Relaxed structures from a DFT study of an O vacancy near the interface of amorphous Al2O3 on amorphous SiO2

They can include metastable forms and reference structures, such as a clean host or a free molecule. Learned potentials proposed many of the starting structures, and made any amorphous part.

A periodic cell (Al104O295Si70, charge +2), relaxed in HSE06:
469
Lattice="11 11 0 -11 11 0 0 0 24.3453" pbc="T T T"
Al 2.356 19.411 0.045
Al 2.502 2.917 0.147
Al 2.397 8.47 0.07
Al -5.631 12.011 0.125
Al 5.308 12.008 0.12
O 2.888 6.356 0.215
Si -3.878 7.447 0.247
Al 2.478 13.938 0.155
O 2.861 17.36 0.204
Si 7.114 7.44 0.278
O -6.844 8.734 0.349
O 4.195 8.763 0.295
O 1.03 1.971 0.357
Si -2.109 5.192 0.434
O 1.027 12.976 0.363
Si -2.123 16.173 0.433
O -6.91 13.178 0.497
O 4.045 13.172 0.512
O -8.667 10.299 0.582
O 2.378 10.326 0.624
Al -5.015 15.85 0.61
Al 5.977 15.842 0.587
Al -10.157 11.236 0.765
Al 0.86 11.239 0.77
Al -0.493 2.836 0.863
Al -0.505 13.823 0.854
O -3.365 4.378 1.122
O -4.927 6.563 1.174
O 6.044 6.573 1.193
Al -1.149 7.788 1.24
O -2.907 8.347 1.231
O -1.547 12.526 1.195
O 9.419 12.568 1.178
O -3.368 15.371 1.158
O 8.071 8.321 1.285
Al -1.178 18.786 1.257
Al -7.202 10.045 1.594
Al 3.835 10.016 1.631
O -1.445 17.056 1.646
O -1.468 6.074 1.662
O 1.913 8.037 1.717
O -5.878 11.203 1.726
O 5.135 11.199 1.718
O 1.835 19.004 1.694
O 2.633 3.687 1.77
O 2.627 14.727 1.771
Al 2.388 6.343 1.942
Al 2.376 17.33 1.948
O -5.576 15.125 2.09
O 5.425 15.12 2.068
Al -6.829 13.952 2.183
Al 4.155 13.966 2.186
O -0.089 3.552 2.416
O -0.089 14.562 2.399
O -10.398 10.881 2.509
O 0.612 10.881 2.515
O -0.466 8.539 2.606
Al -2.499 12.276 2.577
Al 8.498 12.286 2.578
O -0.5 19.554 2.616
Al -3.59 9.108 2.833
O -3.519 10.851 2.782
O 7.481 10.858 2.784
O 1.188 5.545 2.929
Al -5.565 6.788 2.922
Al 5.427 6.796 2.938
Al 7.388 9.117 2.856
Al 1.261 9.215 2.891
Al 1.241 20.203 2.881
Al -3.879 4.127 2.998
Al -0.682 5.162 2.993
O -5.189 8.467 2.95
O 5.775 8.489 2.95
Al -3.881 15.121 3.012
Al -0.688 16.159 3
O 1.183 16.547 2.962
O -3.926 13.282 3.092
O 7.074 13.29 3.091
Al 1.516 3.695 3.195
O 3.686 6.445 3.192
O -7.949 9.887 3.169
O 3.067 9.901 3.198
Al 1.508 14.7 3.203
O 3.686 17.448 3.183
Al -5.083 11.868 3.257
Al 5.916 11.88 3.256
O -6.593 12.992 3.63
O 4.405 12.996 3.625
O -2.25 4.403 3.68
O -2.251 15.398 3.69
Al 0.311 0.89 3.932
O 1.648 2.008 3.897
O -4.643 5.615 3.925
Al 0.313 11.892 3.93
O 1.648 13.014 3.898
O -4.638 16.629 3.936
O -1.409 12.367 3.975
O 9.59 12.364 3.972
O -2.605 8.395 4.076
O 8.368 8.402 4.101
O -0.826 6.271 4.332
Al -0.8 8 4.336
O -0.85 17.281 4.328
Al -0.817 19.008 4.344
O 2.76 4.076 4.431
O 2.77 15.078 4.429
O 0.976 8.567 4.522
O 0.97 19.558 4.518
Al -7.148 10.296 4.676
Al 3.862 10.306 4.702
O -5.463 10.839 4.676
O 5.545 10.852 4.682
Al 3.036 5.758 4.777
Al 3.04 16.761 4.781
Al -7.856 13.342 4.987
Al 3.147 13.35 4.993
Al -1.872 5.191 5.342
Al -1.88 16.199 5.348
Al -1.6 2.372 5.419
O -0.137 3.311 5.417
Al -1.596 13.38 5.416
O -0.134 14.325 5.411
O -10.764 10.9 5.457
O 0.241 10.907 5.458
O -7.441 8.812 5.608
O 3.56 8.818 5.624
O -8.021 11.538 5.595
O 2.983 11.549 5.609
O 4.404 5.712 5.824
Al -4.778 5.943 5.76
Al -3.11 8.218 5.786
Al 7.881 8.221 5.813
O 4.408 16.715 5.829
Al -4.784 16.946 5.77
O -2.998 6.393 6.006
Al 1.876 8.338 5.968
O -3.005 17.396 6.021
Al 1.876 19.334 5.965
O -2.629 3.651 6.062
O 1.994 6.596 6.102
O -4.893 7.735 6.141
O -3.027 10.042 6.095
O 7.965 10.042 6.123
O -2.63 14.655 6.061
O 1.999 17.595 6.12
O 6.099 7.736 6.172
O -1.169 8.345 6.181
Al -4.498 11.031 6.217
Al 6.5 11.041 6.231
O -1.17 19.353 6.186
Al -1.313 10.435 6.438
Al 9.685 10.429 6.443
Al -9.415 11.149 6.586
Al 1.584 11.156 6.592
O -4.441 12.669 6.595
O 6.56 12.676 6.611
O -0.702 5.477 6.723
O -1.511 12.24 6.741
O 9.488 12.232 6.743
O -7.485 13.963 6.685
O 3.52 13.973 6.691
O -0.706 16.484 6.724
Al -6.266 8.529 6.875
Al 4.725 8.533 6.897
Al -0.039 3.918 7.029
Al -0.029 14.93 7.025
O -4.91 15.592 7.021
O 6.1 15.599 7.022
Al -3.896 14.167 7.147
Al 7.108 14.174 7.161
Al 4.329 4.546 7.261
O -9.31 9.512 7.349
O -5.392 9.993 7.257
O 5.588 10.009 7.267
Al 4.342 15.55 7.273
O 1.683 9.515 7.351
Al -1.19 6.908 7.604
Al -1.187 17.913 7.612
O 1.26 1.45 7.706
O 1.53 4.228 7.681
O 1.263 12.457 7.71
O 1.535 15.236 7.688
Al 1.825 5.941 7.799
Al 1.839 16.945 7.83
Al 2.501 2.806 8.238
O -0.885 10.485 8.18
O 10.108 10.481 8.186
Al 2.508 13.814 8.247
Al -0.5 1.308 8.329
O 3.517 5.867 8.321
Al -0.499 12.315 8.327
O 3.535 16.86 8.337
O -0.882 3.102 8.384
O 0.466 6.954 8.448
O -0.878 14.11 8.374
O -2.224 8.11 8.528
O -6.997 8.736 8.51
O 3.988 8.75 8.528
O 0.46 17.954 8.465
O -2.244 19.12 8.513
O -2.291 16.701 8.75
O -2.279 5.689 8.751
O -3.646 14.297 8.949
Al -8.561 9.373 9.005
Al 2.412 9.369 9.013
Al -5.285 9.587 8.994
Al 5.694 9.607 9.002
O 7.349 14.29 8.969
O -6.76 14.623 8.976
O 4.255 14.611 8.989
Al -2.059 9.705 9.226
Al 8.923 9.709 9.223
Al -2.033 4.042 9.345
O -3.676 10.369 9.325
O 7.307 10.373 9.344
Al -2.029 15.051 9.328
Al -3.24 6.991 9.416
Al -3.262 18.002 9.395
O -4.77 7.895 9.622
O 6.206 7.904 9.606
O -5.94 11.097 9.71
O 5.046 11.097 9.755
Al -5.176 14.64 9.821
O 1.932 2.711 9.935
O 1.935 13.72 9.941
Al 5.826 14.62 9.861
O -8.569 10.844 9.966
O 2.411 10.838 9.976
Al 3.696 5.31 10.099
Al 3.722 16.314 10.121
O -0.176 1.015 10.176
O 1.746 5.428 10.193
Al 0.672 6.852 10.223
O -0.177 12.032 10.172
O 1.759 16.444 10.192
Al 0.684 17.869 10.241
O 1.878 8.193 10.309
O 1.901 19.2 10.301
O -5.39 16.281 10.375
O 5.616 16.259 10.42
Al -4.331 11.624 10.502
Al 6.659 11.61 10.55
O 9.511 9.847 10.836
O -1.473 9.865 10.837
Al -9.422 12.218 10.794
Al 1.563 12.232 10.802
O -1.273 4.124 10.908
O -2.714 12.216 10.913
O -1.243 15.178 10.881
O 8.281 12.192 10.955
O -3.215 6.713 11.146
O 3.98 6.843 11.097
Al -6.972 10.813 11.097
Al 3.982 10.791 11.109
O -5.086 13.403 11.099
O 5.921 13.368 11.141
O -3.226 17.769 11.133
O 4.011 17.852 11.104
Al -5.137 6.944 11.213
Al 5.825 6.941 11.165
O -0.676 7.218 11.189
Si -1.355 11.412 11.199
Si 9.649 11.393 11.202
O -0.667 18.254 11.209
Al 1.536 3.932 11.278
Al 1.528 14.95 11.279
Si 2.911 7.95 11.614
Si 2.948 18.967 11.602
O 3.339 4.125 11.682
O 3.325 15.125 11.702
O -7.301 9.308 11.864
O 3.673 9.286 11.886
O -5.188 10.915 11.935
O 5.814 10.846 11.975
O 3.059 11.943 12.078
O -7.9 11.966 12.062
Si -1.95 18.068 12.136
O 0.95 2.335 12.18
Si -1.94 7.037 12.151
O 0.931 13.368 12.18
O -3.427 14.997 12.234
O -3.425 3.933 12.331
Si -1.846 4.256 12.411
Si -1.845 15.294 12.371
O 0.935 4.899 12.634
Si -4.56 13.947 12.585
Si 6.423 13.9 12.647
O 0.911 15.943 12.62
O -0.825 11.631 12.712
O 10.192 11.593 12.713
O 2.002 7.34 12.785
O 5.958 7.699 12.765
O -4.983 7.752 12.772
O 2.031 18.359 12.766
O -1.733 5.719 13.059
O -1.764 16.753 13.053
O -2.412 8.205 13.16
O -2.466 19.217 13.179
Si -0.206 1.985 13.291
Si 3.718 4.001 13.27
Si -0.229 13.022 13.293
Si 3.695 14.978 13.294
O -1.253 3.169 13.421
O -1.29 14.204 13.389
O -5.677 14.843 13.35
O 5.292 14.787 13.381
Si -4.882 11.237 13.487
Si 6.038 11.182 13.532
O -4.121 12.684 13.496
Si 1.672 5.942 13.572
O 6.823 12.613 13.564
Si 1.683 16.97 13.552
Si 7.018 8.37 13.729
Si -7.723 12.092 13.685
Si 3.192 12.063 13.708
Si -3.917 8.399 13.776
O 3.117 5.293 14.047
O 3.083 13.646 14.013
O -7.877 13.67 14.004
O -4.08 10.005 14.094
O 3.086 16.274 14.059
O 6.786 9.914 14.209
O 4.597 11.436 14.208
O -6.313 11.502 14.187
O -8.813 11.18 14.443
O 2.062 11.176 14.441
O 0.179 1.707 14.832
O 0.74 6.331 14.815
O 0.152 12.804 14.839
O 0.753 17.439 14.779
O 6.91 7.555 15.212
O -4.015 7.731 15.253
Si -9.928 11.575 15.525
Si 1.036 11.694 15.585
O 0.227 21.271 15.958
Si 0.054 6.563 16.225
Si 0.061 17.47 16.199
O 0.142 10.552 16.253
O -0.463 8.077 16.391
O -1.059 16.314 16.41
Si 6.613 6.793 16.513
O -0.695 18.897 16.465
O -1.212 5.607 16.565
O 1.92 12.384 16.726
Si -4.21 7.936 16.828
O -9.279 12.16 16.86
O 5.201 6.641 17.128
Si -0.298 20.304 17.11
O -4.005 9.508 17.243
O -5.643 7.322 17.26
Si -0.269 9.394 17.293
O 1.164 17.284 17.34
O 1.15 6.247 17.365
O -3.287 17.17 17.395
O 1.486 3.639 17.631
O -3.178 7.012 17.647
O -2.71 12.031 17.622
O 9.306 10.021 17.712
O 8.684 12.709 17.729
Si -1.978 16.228 17.726
O 3.254 8.06 17.835
O 1.694 14.736 17.771
Si -2.126 5.85 17.879
O -7.904 8.29 17.895
O -2.543 14.738 17.885
Si 1.737 2.134 18.118
O -2.838 4.398 18.148
O -1.592 9.761 18.13
Si -3.03 10.484 18.111
Si 1.924 13.187 18.098
Si 1.694 5.083 18.31
Si 4.096 6.781 18.34
Si -6.829 7.136 18.305
Si 8.574 11.249 18.311
Si 1.88 16.234 18.321
O 3.433 16.68 18.319
O 0.86 9.109 18.404
O 0.639 20.14 18.396
O 3.277 5.407 18.457
Si -2.837 13.323 18.615
Si -2.887 2.942 18.749
O 3.363 12.982 18.816
Si 2.364 8.934 18.879
O -7.829 13.016 18.855
Si -8.851 9.013 18.974
O 3.033 10.38 18.987
O -1.283 16.96 18.981
O 0.835 12.526 19.123
O 6.609 13.443 19.105
O 0.624 1.633 19.216
O -1.255 6.325 19.159
O -8.335 10.493 19.244
O -4.36 13.229 19.181
O 7.506 11.027 19.443
O -3.751 10.703 19.562
O 0.924 5.06 19.729
O 4.752 7.083 19.793
Si 3.463 11.694 19.79
O 1.114 16.272 19.753
O -6.358 7.347 19.851
Si -7.704 11.799 19.921
O -1.829 13.257 19.89
O -1.957 2.677 20.032
O 5.01 11.48 20.125
Si -4.641 11.94 20.148
Si 6.432 12.165 20.098
O -6.183 11.523 20.235
O 2.463 8.127 20.28
Si -0.354 16.68 20.317
O 2.243 19.134 20.331
Si -0.359 5.802 20.402
Si 0.879 12.258 20.74
Si 0.752 1.467 20.844
Si 3.75 7.494 21.045
Si -7.413 7.567 21.073
O 2.458 11.938 21.054
O -1.246 15.567 21.056
O -8.68 12.184 21.183
Si -1.261 13.988 21.235
O -0.24 0.306 21.332
O -1.36 4.856 21.258
O -0.083 11.101 21.285
Si -1.341 3.279 21.427
O -0.146 17.809 21.41
O 0.208 6.806 21.479
O 0.298 13.581 21.459
O 0.195 2.796 21.566
O -4.285 12.371 21.629
O 6.766 12.565 21.577
O 3.397 6.22 21.941
O 4.465 8.622 21.944
O 3.335 17.227 21.921
O -1.045 20.032 22.041
O -6.77 8.676 22.052
O -1.005 8.909 22.118
Si -0.903 10.451 22.545
O -2.18 13.596 22.492
O -2.246 2.742 22.631
Si 10.018 10.541 22.576
Si -0.034 18.891 22.604
Si 0.127 7.887 22.662
O -2.395 11.026 22.747
O 8.522 11.123 22.78
Si -3.223 12.404 22.832
O 1.621 8.435 22.905
Si 7.728 12.519 22.878
O 1.489 19.322 22.915
O 2.492 15.085 23.249
O 2.508 4.083 23.257
Si 3.439 5.382 23.328
Si -5.978 9.169 23.344
Si 5.088 9.185 23.304
O 5.15 10.762 23.292
Si 3.415 16.392 23.307
O -5.882 10.739 23.355
O -4.576 8.364 23.499
O 6.495 8.412 23.535
O -6.029 15.932 23.609
O 4.951 15.951 23.592
O -2.961 6.288 23.884
O -0.148 10.524 23.948
O -3.024 17.247 23.904
O -0.598 18.455 24.045
O -0.214 21.555 23.964
O -0.379 7.411 24.116
O -4.082 12.69 24.162
O 6.814 12.776 24.161
O -1.026 15.19 24.23
O -0.974 4.232 24.258

A periodic cell (Al104O295Si70, charge +1, net moment 1 μB), relaxed in HSE06:
469
Lattice="11 11 0 -11 11 0 0 0 24.3453" pbc="T T T"
Al 2.361 19.416 0.044
Al 2.499 2.904 0.141
Al 2.389 8.468 0.066
Al -5.636 12.003 0.122
Al 5.322 12.026 0.104
O 2.884 6.359 0.215
Si -3.879 7.434 0.239
Al 2.478 13.939 0.151
O 2.867 17.355 0.205
Si 7.116 7.447 0.282
O 4.184 8.766 0.31
O 1.03 1.95 0.358
Si -2.105 5.18 0.427
O -6.835 8.724 0.352
O 1.024 12.983 0.369
Si -2.118 16.186 0.434
O -6.913 13.167 0.495
O 4.043 13.174 0.509
O -8.645 10.301 0.594
O 2.358 10.331 0.618
Al 5.984 15.828 0.577
Al -5.01 15.854 0.605
Al -10.145 11.219 0.79
Al 0.842 11.247 0.763
Al -0.488 2.825 0.863
Al -0.507 13.83 0.855
O -3.36 4.372 1.127
O -4.926 6.552 1.171
O 6.047 6.576 1.197
Al -1.152 7.781 1.232
O -2.912 8.338 1.225
O -1.545 12.53 1.199
O 9.429 12.561 1.195
O -3.363 15.377 1.159
Al -1.159 18.795 1.241
O 8.084 8.324 1.283
Al -7.185 10.028 1.602
Al 3.822 10.048 1.61
O -1.465 6.067 1.657
O 1.897 8.035 1.712
O -5.872 11.199 1.729
O 5.137 11.214 1.713
O -1.453 17.066 1.655
O 1.846 19.004 1.695
O 2.632 3.672 1.768
O 2.628 14.727 1.771
Al 2.387 6.348 1.94
Al 2.38 17.326 1.942
O -5.574 15.12 2.082
O 5.43 15.113 2.065
Al -6.827 13.945 2.175
Al 4.156 13.962 2.18
O -0.083 3.548 2.418
O -0.092 14.565 2.404
O -10.377 10.875 2.535
O 0.602 10.883 2.512
O -0.475 8.54 2.599
Al -2.499 12.274 2.577
Al 8.501 12.281 2.585
O -0.487 19.545 2.616
Al -3.59 9.103 2.825
O -3.515 10.846 2.783
O 7.482 10.855 2.79
O 1.193 5.543 2.929
Al -5.564 6.78 2.913
Al 5.43 6.795 2.939
O -5.191 8.463 2.945
Al 7.402 9.113 2.855
Al 1.255 9.219 2.881
Al 1.252 20.196 2.888
Al -3.875 4.123 2.993
Al -0.679 5.158 2.987
O 5.795 8.481 2.971
Al -3.879 15.12 3.006
Al -0.689 16.164 2.998
O 1.184 16.55 2.959
O -3.924 13.279 3.093
O 7.078 13.288 3.097
Al 1.522 3.692 3.193
O 3.686 6.45 3.191
O -7.936 9.874 3.177
O 3.067 9.908 3.184
Al 1.509 14.702 3.2
O 3.688 17.443 3.183
Al -5.081 11.866 3.257
Al 5.918 11.88 3.252
O -6.591 12.99 3.629
O 4.404 12.999 3.625
O -2.247 4.4 3.68
O -2.252 15.399 3.692
Al 0.315 0.889 3.945
O 1.649 2.009 3.908
O -4.642 5.612 3.923
Al 0.31 11.894 3.928
O 1.647 13.014 3.895
O -4.643 16.622 3.936
O -1.412 12.366 3.978
O 9.59 12.357 3.983
O -2.608 8.391 4.074
O 8.383 8.404 4.103
O -0.823 6.269 4.327
Al -0.802 7.998 4.328
O -0.843 17.277 4.335
Al -0.81 19.004 4.343
O 2.765 4.077 4.431
O 2.763 15.079 4.434
O 0.974 8.568 4.514
O 0.975 19.555 4.526
Al -7.144 10.292 4.683
Al 3.861 10.307 4.691
O -5.46 10.837 4.678
O 5.543 10.855 4.681
Al 3.036 5.76 4.774
Al 3.038 16.761 4.78
Al -7.853 13.342 4.987
Al 3.145 13.35 4.99
Al -1.87 5.189 5.338
Al -1.88 16.195 5.348
Al -1.602 2.369 5.425
O -0.138 3.307 5.422
Al -1.598 13.376 5.42
O -0.134 14.317 5.417
O -10.762 10.898 5.468
O 0.24 10.907 5.456
O -7.439 8.809 5.616
O 3.559 8.819 5.616
O -8.018 11.535 5.6
O 2.982 11.548 5.604
O 4.402 5.716 5.826
Al -4.778 5.94 5.756
Al -3.11 8.215 5.784
Al 7.884 8.219 5.811
O 4.408 16.713 5.827
Al -4.785 16.945 5.767
O -2.997 6.39 6.003
Al 1.874 8.339 5.962
O -3.007 17.393 6.016
Al 1.878 19.332 5.973
O -2.629 3.651 6.062
O 1.992 6.598 6.102
O -4.892 7.731 6.144
O -3.027 10.039 6.095
O 7.966 10.04 6.123
O -2.631 14.652 6.063
O 2 17.592 6.125
O 6.101 7.735 6.17
O -1.169 8.344 6.177
Al -4.497 11.028 6.219
Al 6.5 11.039 6.227
O -1.168 19.348 6.191
Al -1.312 10.431 6.437
Al 9.686 10.428 6.448
Al -9.411 11.148 6.592
Al 1.585 11.155 6.588
O -4.442 12.666 6.598
O 6.562 12.674 6.613
O -0.702 5.476 6.721
O -1.514 12.234 6.743
O -7.486 13.963 6.685
O 3.52 13.97 6.69
O -0.708 16.48 6.727
O 9.485 12.231 6.75
Al -6.263 8.524 6.881
Al 4.724 8.534 6.89
Al -0.039 3.918 7.031
Al -0.028 14.927 7.027
O -4.913 15.59 7.017
O 6.099 15.597 7.019
Al -3.898 14.167 7.147
Al 7.108 14.173 7.161
Al 4.326 4.547 7.26
O 1.684 9.514 7.347
O -5.391 9.99 7.26
O 5.588 10.008 7.264
Al 4.341 15.547 7.271
O -9.307 9.512 7.355
Al -1.192 6.906 7.604
Al -1.184 17.913 7.612
O 1.261 1.45 7.708
O 1.531 4.229 7.681
O 1.263 12.455 7.708
O 1.537 15.233 7.689
Al 1.824 5.942 7.802
Al 1.84 16.942 7.836
Al 2.502 2.806 8.242
O -0.884 10.48 8.179
O 10.109 10.479 8.189
Al 2.51 13.811 8.248
Al -0.499 1.307 8.335
O 3.516 5.865 8.322
Al -0.499 12.311 8.327
O 3.538 16.858 8.338
O -0.882 3.102 8.385
O 0.462 6.953 8.448
O -0.88 14.107 8.374
O -2.229 8.11 8.523
O -6.996 8.737 8.515
O 3.986 8.748 8.521
O 0.461 17.954 8.464
O -2.244 19.118 8.514
O -2.28 5.689 8.75
O -2.294 16.698 8.745
O -3.649 14.296 8.948
Al -8.559 9.376 9.011
Al 2.414 9.371 9.011
Al -5.287 9.588 8.998
Al 5.692 9.604 8.999
O 7.35 14.293 8.967
O -6.762 14.619 8.973
O 4.256 14.608 8.985
Al -2.062 9.704 9.224
Al 8.922 9.707 9.225
Al -2.032 4.042 9.347
O -3.678 10.37 9.326
O 7.304 10.369 9.344
Al -2.031 15.05 9.326
Al -3.243 6.991 9.416
Al -3.264 17.999 9.392
O -4.771 7.896 9.621
O 6.203 7.9 9.601
O -5.943 11.098 9.713
O 5.044 11.095 9.749
Al -5.179 14.639 9.82
O 1.93 2.71 9.937
O 1.934 13.719 9.941
Al 5.827 14.622 9.859
O -8.57 10.847 9.969
O 2.411 10.839 9.973
Al 3.692 5.308 10.102
Al 3.721 16.314 10.123
O -0.176 1.016 10.176
O 1.742 5.427 10.189
Al 0.669 6.852 10.225
O -0.176 12.03 10.17
O 1.758 16.443 10.186
Al 0.684 17.869 10.241
O 1.877 8.192 10.303
O 1.901 19.199 10.3
O -5.395 16.278 10.373
O 5.616 16.262 10.415
Al -4.334 11.626 10.505
Al 6.655 11.61 10.548
O 9.512 9.848 10.836
O -1.476 9.864 10.834
Al -9.423 12.22 10.804
Al 1.564 12.231 10.804
O -1.267 4.128 10.906
O -2.714 12.216 10.91
O 8.279 12.191 10.946
O -1.242 15.175 10.877
O -3.218 6.715 11.145
O 3.979 6.843 11.094
Al -6.973 10.817 11.105
Al 3.987 10.794 11.114
O -5.089 13.402 11.097
O 5.918 13.37 11.134
O -3.228 17.76 11.127
O 4.011 17.851 11.105
Al -5.137 6.946 11.215
Al 5.824 6.938 11.164
O -0.681 7.22 11.187
Si -1.356 11.41 11.196
Si 9.647 11.394 11.204
O -0.673 18.251 11.199
Al 1.529 3.931 11.28
Al 1.526 14.951 11.281
Si 2.91 7.95 11.61
Si 2.946 18.966 11.603
O 3.334 4.127 11.679
O 3.324 15.128 11.697
O -7.298 9.305 11.859
O 3.672 9.285 11.879
O -5.191 10.918 11.937
O 5.801 10.859 11.973
O 3.051 11.941 12.079
O -7.909 11.962 12.072
Si -1.953 18.065 12.131
O 0.945 2.337 12.183
Si -1.944 7.038 12.152
O 0.927 13.368 12.179
O -3.428 14.994 12.225
O -3.423 3.932 12.313
Si -1.844 4.254 12.409
Si -1.846 15.292 12.367
O 0.93 4.905 12.629
Si -4.563 13.949 12.584
Si 6.423 13.904 12.641
O 0.91 15.946 12.619
O -0.825 11.627 12.708
O 10.19 11.594 12.711
O 1.996 7.342 12.777
O 5.961 7.698 12.758
O -4.984 7.754 12.772
O 2.024 18.359 12.76
O -1.764 16.75 13.046
O -1.737 5.718 13.056
O -2.416 8.206 13.159
O -2.465 19.218 13.163
Si -0.206 1.981 13.303
Si 3.715 4.005 13.269
Si -0.233 13.019 13.294
O -5.679 14.851 13.342
Si 3.696 14.986 13.291
O -1.255 3.167 13.417
O -1.295 14.199 13.383
O 5.293 14.798 13.369
Si -4.887 11.24 13.491
Si 6.038 11.188 13.534
O -4.125 12.687 13.496
Si 1.664 5.947 13.572
O 6.822 12.618 13.554
Si 1.675 16.974 13.56
Si 7.021 8.371 13.724
Si -7.735 12.092 13.7
Si 3.19 12.068 13.71
Si -3.92 8.399 13.783
O 3.112 5.298 14.041
O -7.876 13.675 14.003
O 3.083 13.653 14.006
O -4.081 10.007 14.092
O 3.086 16.281 14.052
O 6.788 9.915 14.185
O 4.595 11.442 14.205
O -6.317 11.505 14.189
O 2.061 11.185 14.447
O -8.819 11.187 14.461
O 0.183 1.705 14.835
O 0.729 6.34 14.806
O 0.141 12.796 14.838
O 0.751 17.444 14.782
O 6.92 7.557 15.198
O -4.02 7.734 15.256
Si -9.947 11.562 15.551
Si 1.03 11.693 15.593
O 0.231 21.252 15.96
Si 0.042 6.552 16.226
Si 0.051 17.507 16.205
O 0.146 10.54 16.251
O -0.468 8.07 16.39
O -1.052 16.322 16.402
O -1.22 5.593 16.545
Si 6.629 6.842 16.527
O -0.715 18.911 16.465
O 1.899 12.397 16.733
Si -4.206 7.921 16.838
O -9.291 12.162 16.875
O 5.213 6.705 17.137
Si -0.385 20.345 17.141
O 1.155 6.236 17.347
O -5.652 7.336 17.261
Si -0.268 9.382 17.294
O -3.993 9.495 17.254
O 1.157 17.31 17.342
O -3.29 17.168 17.39
O -3.184 6.975 17.637
O -2.709 12.029 17.621
O 8.57 12.686 17.639
O 1.515 3.634 17.652
O 9.266 10.035 17.698
O 1.678 14.76 17.744
Si -1.977 16.229 17.712
Si 8.072 11.125 17.811
Si -2.142 5.792 17.869
O 3.253 8.094 17.851
O -7.902 8.326 17.909
O -2.548 14.737 17.867
Si 1.748 2.124 18.142
O -2.839 4.355 18.137
O -1.584 9.763 18.133
Si -3.023 10.48 18.116
Si 1.897 13.215 18.098
Si 1.709 5.087 18.308
Si 4.1 6.814 18.342
Si -6.84 7.16 18.308
Si 1.87 16.253 18.313
O 3.42 16.703 18.32
O 3.292 5.432 18.436
O 0.853 9.098 18.41
O 0.616 20.13 18.391
Si -2.848 13.328 18.605
Si 8.115 13.853 18.694
O -7.792 12.99 18.834
O 3.325 13.018 18.828
Si 2.359 8.962 18.895
Si -8.892 9.02 18.979
O 2.986 10.422 19
O -1.29 16.953 18.973
O -1.248 6.302 19.126
O 0.791 12.573 19.12
O -4.373 13.222 19.165
O 6.603 13.469 19.17
O 0.677 1.644 19.273
O -8.377 10.49 19.314
O 7.385 10.996 19.301
O -3.731 10.706 19.571
O 0.954 5.089 19.733
O 1.103 16.263 19.748
O 4.746 7.093 19.804
Si 3.439 11.734 19.807
O -6.36 7.358 19.855
Si -7.698 11.799 19.933
O -1.857 13.278 19.895
O -1.912 2.677 19.975
Si 6.442 12.103 20.048
Si -4.646 11.934 20.138
O -6.175 11.481 20.216
O 4.958 11.531 20.181
O 2.463 8.152 20.294
Si -0.361 16.688 20.307
O 2.225 19.111 20.325
Si -0.359 5.803 20.382
Si 0.842 12.283 20.733
Si 0.794 1.482 20.895
Si 3.742 7.499 21.05
Si -7.428 7.567 21.066
O 2.412 11.971 21.06
O -1.263 15.591 21.063
O -8.616 12.254 21.213
Si -1.294 14.013 21.239
O -1.344 4.862 21.25
O -0.117 11.111 21.262
Si -1.356 3.275 21.37
O 0.188 6.837 21.449
O -0.145 17.82 21.396
O -0.083 0.282 21.487
O 0.257 13.59 21.479
O 0.179 2.8 21.589
O -4.31 12.386 21.622
O 6.805 12.418 21.555
O 3.382 6.22 21.942
O 3.335 17.225 21.92
O 4.454 8.611 21.968
O -6.789 8.673 22.058
O -1.03 8.923 22.124
O -1.052 20.029 22.087
Si -0.923 10.469 22.532
O -2.221 13.632 22.493
O -2.291 2.789 22.581
Si 0.106 7.894 22.648
Si 10.066 10.528 22.646
Si -0.033 18.88 22.606
O -2.412 11.051 22.741
Si -3.248 12.424 22.823
Si 7.743 12.521 22.845
O 1.6 8.441 22.91
O 8.604 11.164 22.865
O 1.489 19.315 22.922
O 2.487 15.087 23.248
O 2.506 4.082 23.266
Si 3.434 5.383 23.327
Si -5.978 9.157 23.338
Si 5.079 9.189 23.316
O 5.12 10.763 23.311
Si 3.415 16.39 23.302
O -5.868 10.726 23.357
O -4.578 8.346 23.489
O 6.49 8.425 23.552
O -6.032 15.939 23.61
O 4.949 15.944 23.592
O -2.964 6.273 23.881
O -0.164 10.548 23.933
O -3.031 17.251 23.904
O -0.583 18.394 24.041
O -0.398 7.406 24.102
O 6.817 12.796 24.13
O -0.222 21.444 24.075
O -4.097 12.701 24.162
O -1.024 15.198 24.235
O -0.969 4.219 24.263
